Relaxed crystal structures

CaTi2O4 (Cmcm), relaxed in PBE:
{"group": "Cmcm", "cell": {"a": 3.072, "b": 9.805, "c": 10.125}, "sites": [["Ca", "4c", 0, 0.12, 0.25], ["Ti", "8f", 0, 0.3758, 0.0647], ["O", "4a", 0, 0, 0], ["O", "4c", 0, 0.4383, 0.25], ["O", "8f", 0, 0.2672, 0.6067]]}

CaSc3O5 (Cmcm), relaxed in PBE:
{"group": "Cmcm", "cell": {"a": 3.123, "b": 10.406, "c": 13.283}, "sites": [["Ca", "4c", 0, 0.513, 0.25], ["Sc", "4a", 0, 0, 0], ["Sc", "8f", 0, 0.2608, 0.1119], ["O", "4c", 0, 0.1779, 0.25], ["O", "8f", 0, 0.3595, 0.5466], ["O", "8f", 0, 0.0986, 0.638]]}

CaYSc2O5 (Cmcm), relaxed in PBE:
{"group": "Cmcm", "cell": {"a": 3.148, "b": 10.759, "c": 13.367}, "sites": [["Y", "4c", 0, 0.5053, 0.25], ["Ca", "4a", 0, 0, 0], ["Sc", "8f", 0, 0.263, 0.1129], ["O", "4c", 0, 0.1632, 0.25], ["O", "8f", 0, 0.35, 0.5487], ["O", "8f", 0, 0.1024, 0.6488]]}

Ca2Sc5O9 (C2/m), relaxed in PBE:
{"group": "C2/m", "cell": {"a": 10.377, "b": 3.123, "c": 12.153, "beta": 102.49}, "sites": [["Ca", "4i", 0.9413, 0, 0.2143], ["Sc", "4i", 0.6482, 0, 0.0609], ["Sc", "4i", 0.7283, 0, 0.3726], ["Sc", "2d", 0, 0.5, 0.5], ["O", "2a", 0, 0, 0], ["O", "4i", 0.2934, 0, 0.0975], ["O", "4i", 0.6067, 0, 0.2216], ["O", "4i", 0.8734, 0, 0.5524], ["O", "4i", 0.3612, 0, 0.3465]]}

CaSc3O5 (C2/m), relaxed in PBE:
{"group": "C2/m", "cell": {"a": 10.4, "b": 3.126, "c": 14.313, "beta": 112.32}, "sites": [["Ca", "4i", 0.9873, 0, 0.1909], ["Sc", "4i", 0.6616, 0, 0.0548], ["Sc", "4i", 0.8098, 0, 0.3339], ["Sc", "4i", 0.6056, 0, 0.4453], ["O", "2a", 0, 0, 0], ["O", "2c", 0, 0, 0.5], ["O", "4i", 0.3143, 0, 0.0871], ["O", "4i", 0.6545, 0, 0.1986], ["O", "4i", 0.4346, 0, 0.3089], ["O", "4i", 0.2215, 0, 0.4004]]}
